Relaxed point defects in Y5Si3 (P63/mcm)

Each is one defect in a periodic cell, named by the atoms that it adds and removes. Nearby atoms may have rearranged, and its site needn't be the most stable one. Unless it was free, the lattice is the bulk crystal's, which may come from another functional.

V in place of one Si atom (Si17VY30, net moment 4.4 μB), relaxed in r2SCAN:
48
Lattice="8.4546 0 -6.3993 -4.2273 7.3219 -6.3993 4.2273 7.3219 6.3993" pbc="T T T"
Y 2.17 7.324 -8.118
Y 5.279 5.542 -8.005
Si -0.873 7.325 -8.037
Y 5.279 9.107 -8.001
Si 6.782 2.878 -7.913
Si 6.781 11.772 -7.91
Y 0.059 4.98 -6.376
Y 8.422 5.021 -6.419
Y 8.425 9.629 -6.418
Y 0.061 9.669 -6.375
Si 1.682 2.856 -4.862
Si 1.682 11.795 -4.86
Y 7.428 1.807 -4.843
Si 5.895 4.45 -4.827
Y 3.185 5.523 -4.818
Y -2.221 7.325 -4.784
Y 3.184 9.127 -4.816
Si 5.894 10.199 -4.83
Y 7.427 12.843 -4.845
Si 9.333 7.325 -4.724
Y 6.27 7.325 -4.627
V 0.749 7.325 -4.367
Y 4.214 2.52 -3.183
Y -0.005 4.662 -3.201
Y 8.496 4.804 -3.212
Y 8.493 9.845 -3.212
Y -0.008 9.988 -3.201
Y 4.216 12.129 -3.184
Si -0.787 7.325 -2
Si 7.562 7.325 -1.687
Y 1.045 1.786 -1.552
Si 6.822 2.886 -1.591
Y 2.217 7.325 -1.622
Y 10.63 7.325 -1.647
Si 6.822 11.763 -1.59
Y 1.046 12.863 -1.554
Si 2.579 4.417 -1.505
Y 5.276 5.518 -1.549
Y 5.276 9.131 -1.547
Si 2.579 10.232 -1.508
Y 8.451 4.948 0.005
Y 8.453 9.702 0.005
Si 1.655 2.928 1.501
Y 3.189 5.55 1.535
Y 3.189 9.1 1.537
Si 1.654 11.723 1.505
Y 6.296 7.325 1.662
Si 9.36 7.325 1.677
